Relaxed point defects in TiMoC2 (R-3m)

Each is one defect in a periodic cell, named by the atoms that it adds and removes. Nearby atoms may have rearranged, and its site needn't be the most stable one. Unless it was free, the lattice is the bulk crystal's, which may come from another functional.

Br in place of one C atom (BrC49Mo25Ti25), relaxed in r2SCAN:
100
Lattice="-7.6303 -4.4054 5.0415 0 8.8107 5.0415 -7.6303 4.4054 -5.0415" pbc="T T T"
Ti -7.63 4.405 -4.918
Mo -9.435 3.364 -2.623
Mo -5.826 3.364 -2.623
Mo -7.63 6.489 -2.623
Br -7.63 4.405 -1.265
C -12.22 1.755 -1.246
C -9.161 1.769 -1.225
C -6.1 1.769 -1.225
C -3.041 1.755 -1.246
C -10.679 4.398 -1.225
C -4.582 4.398 -1.225
C -9.149 7.049 -1.225
C -6.112 7.049 -1.225
C -7.63 9.705 -1.246
Ti -10.675 2.647 0.036
Ti -4.585 2.647 0.036
Ti -7.63 7.921 0.036
Ti -7.63 2.437 0.204
Ti -9.335 5.389 0.204
Ti -5.926 5.389 0.204
C -7.63 0.795 1.242
C -10.757 6.211 1.242
C -4.503 6.211 1.242
C -13.737 0.88 1.264
C -10.69 0.876 1.257
C -4.57 0.876 1.257
C -1.524 0.88 1.264
C -12.216 3.52 1.257
C -9.166 3.519 1.265
C -6.094 3.519 1.265
C -3.044 3.52 1.257
C -7.63 6.179 1.265
C -9.156 8.82 1.257
C -6.104 8.82 1.257
C -7.63 11.456 1.264
Mo -10.699 -0.885 2.513
Mo -4.562 -0.885 2.513
Mo -7.63 -0.844 2.487
Mo -12.295 1.712 2.506
Mo -2.966 1.712 2.506
Mo -13.746 4.393 2.513
Mo -7.63 4.405 2.484
Mo -1.515 4.393 2.513
Mo -12.176 7.03 2.487
Mo -3.084 7.03 2.487
Mo -10.677 9.708 2.513
Mo -4.583 9.708 2.513
Mo -7.63 9.791 2.506
Mo -9.107 1.729 2.551
Mo -6.153 1.729 2.551
Mo -10.686 4.464 2.551
Mo -4.574 4.464 2.551
Mo -9.209 7.022 2.551
Mo -6.051 7.022 2.551
C -7.63 -2.659 3.794
C -9.164 -0.001 3.795
C -6.097 -0.001 3.795
C -7.63 2.645 3.812
C -10.67 2.65 3.768
C -4.591 2.65 3.768
C -12.213 5.281 3.795
C -9.154 5.285 3.812
C -6.106 5.285 3.812
C -3.048 5.281 3.795
C -13.749 7.938 3.794
C -10.679 7.936 3.795
C -7.63 7.915 3.768
C -4.581 7.936 3.795
C -1.512 7.938 3.794
Ti -9.164 -1.749 4.971
Ti -6.096 -1.749 4.971
Ti -10.658 0.888 5.041
Ti -4.603 0.888 5.041
Ti -12.191 3.542 5.041
Ti -9.138 3.535 5.014
Ti -6.123 3.535 5.014
Ti -3.07 3.542 5.041
Ti -7.63 6.146 5.014
Ti -13.728 6.154 4.971
Ti -1.533 6.154 4.971
Ti -12.194 8.811 4.971
Ti -9.163 8.786 5.041
Ti -6.098 8.786 5.041
Ti -3.067 8.811 4.971
Ti -7.63 0.89 5.072
Ti -10.675 6.163 5.072
Ti -4.586 6.163 5.072
C -7.63 -0.81 6.189
C -12.147 7.013 6.189
C -3.114 7.013 6.189
C -9.153 1.779 6.287
C -6.108 1.779 6.287
C -10.666 4.4 6.287
C -7.63 4.405 6.263
C -4.594 4.4 6.287
C -9.144 7.037 6.287
C -6.117 7.037 6.287
Mo -7.63 2.705 7.57
Mo -9.103 5.256 7.57
Mo -6.158 5.256 7.57
